Relaxed structures: BaAl2S2Se2

In BaAl2S2Se2, a fraction x of the Ba atoms was replaced by Sr. Every composition used one cell of 14 atoms with 2 of these sites, and the atoms and the lattice relaxed.

BaAl2S2Se2 (Cccm), relaxed in r2SCAN (VASP):
{"group": "Cccm", "cell": {"a": 6.078, "b": 11.278, "c": 11.259}, "sites": [["Al", "8l", 0.0077, 0.2587, 0.5], ["Ba", "4a", 0, 0, 0.25], ["S", "8l", 0.2346, 0.098, 0.5], ["Se", "8k", 0.25, 0.25, 0.1609]]}

BaAl2S2Se2 (Cccm), relaxed in PBEsol (GPAW):
{"group": "Cccm", "cell": {"a": 6.068, "b": 11.168, "c": 11.007}, "sites": [["Al", "8l", 0.0072, 0.2595, 0.5], ["Ba", "4a", 0, 0, 0.25], ["S", "8l", 0.2333, 0.0952, 0.5], ["Se", "8k", 0.25, 0.25, 0.166]]}

BaAl2S2Se2 (Cccm), relaxed in WC (SIESTA):
{"group": "Cccm", "cell": {"a": 6.111, "b": 11.134, "c": 10.942}, "sites": [["Al", "8l", 0.0072, 0.2608, 0.5], ["Ba", "4a", 0, 0, 0.25], ["S", "8l", 0.2314, 0.0937, 0.5], ["Se", "8k", 0.25, 0.25, 0.1678]]}

BaSrAl4S4Se4 (C222), relaxed in PBEsol (GPAW):
{"group": "C222", "cell": {"a": 6.071, "b": 10.873, "c": 10.863}, "sites": [["Al", "8l", 0.0075, 0.2609, 0.2568], ["Ba", "2a", 0, 0, 0], ["S", "8l", 0.2311, 0.091, 0.2569], ["Se", "4k", 0.25, 0.25, 0.5758], ["Se", "4k", 0.25, 0.25, 0.9116], ["Sr", "2d", 0, 0, 0.5]]}

BaSrAl4S4Se4 (C222), relaxed in WC (SIESTA):
{"group": "C222", "cell": {"a": 6.117, "b": 10.843, "c": 10.805}, "sites": [["Al", "8l", 0.0074, 0.2623, 0.2568], ["Ba", "2a", 0, 0, 0], ["S", "8l", 0.2292, 0.0896, 0.2567], ["Se", "4k", 0.25, 0.25, 0.5741], ["Se", "4k", 0.25, 0.25, 0.9133], ["Sr", "2d", 0, 0, 0.5]]}

SrAl2S2Se2 (Cccm), relaxed in PBEsol (GPAW):
{"group": "Cccm", "cell": {"a": 6.075, "b": 10.612, "c": 10.649}, "sites": [["Al", "8l", 0.0074, 0.2624, 0.5], ["S", "8l", 0.2291, 0.0874, 0.5], ["Se", "8k", 0.25, 0.25, 0.1712], ["Sr", "4a", 0, 0, 0.25]]}

SrAl2S2Se2 (Cccm), relaxed in WC (SIESTA):
{"group": "Cccm", "cell": {"a": 6.122, "b": 10.585, "c": 10.606}, "sites": [["Al", "8l", 0.0074, 0.2638, 0.5], ["S", "8l", 0.2272, 0.086, 0.5], ["Se", "8k", 0.25, 0.25, 0.1727], ["Sr", "4a", 0, 0, 0.25]]}
